Relaxed crystal structures

CuHgInTe3 (Cm), relaxed in HSE06+D3:
{"group": "Cm", "cell": {"a": 14.633, "b": 4.414, "c": 6.239, "beta": 115.25}, "sites": [["Cu", "2a", 0, 0, 0], ["Hg", "2a", 0.3392, 0, 0.3216], ["In", "2a", 0.6628, 0, 0.6375], ["Te", "2a", 0.1556, 0, 0.9066], ["Te", "2a", 0.5003, 0, 0.2028], ["Te", "2a", 0.8439, 0, 0.5998]]}

Hg4BeSe5 (I-4), relaxed in HSE06+D3:
{"group": "I-4", "cell": {"a": 9.246, "c": 5.886}, "sites": [["Hg", "8g", 0.1024, 0.288, 0.4988], ["Be", "2a", 0, 0, 0], ["Se", "2c", 0, 0.5, 0.25], ["Se", "8g", 0.084, 0.8204, 0.7883]]}

MgHg4Te5 (I-4), relaxed in HSE06+D3:
{"group": "I-4", "cell": {"a": 10.156, "c": 6.424}, "sites": [["Hg", "8g", 0.1001, 0.299, 0.5002], ["Mg", "2a", 0, 0, 0], ["Te", "2c", 0, 0.5, 0.25], ["Te", "8g", 0.0984, 0.8024, 0.7541]]}

CsYHgS3 (Cmcm), relaxed in HSE06+D3:
{"group": "Cmcm", "cell": {"a": 4.057, "b": 15.16, "c": 10.551}, "sites": [["Cs", "4c", 0, 0.2634, 0.25], ["Y", "4a", 0, 0, 0], ["Hg", "4c", 0, 0.5532, 0.25], ["S", "4c", 0, 0.9447, 0.25], ["S", "8f", 0, 0.3797, 0.5388]]}

NaYHgS3 (Cmcm), relaxed in HSE06+D3:
{"group": "Cmcm", "cell": {"a": 3.963, "b": 12.796, "c": 10.562}, "sites": [["Na", "4c", 0, 0.2601, 0.25], ["Y", "4a", 0, 0, 0], ["Hg", "4c", 0, 0.5495, 0.25], ["S", "4c", 0, 0.918, 0.25], ["S", "8f", 0, 0.3586, 0.5485]]}

CuHgInTe3 (C2221), relaxed in HSE06+D3:
{"group": "C222_1", "cell": {"a": 6.233, "b": 18.799, "c": 6.23}, "sites": [["Cu", "4b", 0, 0.0783, 0.25], ["Hg", "4b", 0, 0.7497, 0.25], ["In", "4b", 0, 0.418, 0.25], ["Te", "4a", 0.775, 0, 0], ["Te", "8c", 0.233, 0.16, 0.0164]]}
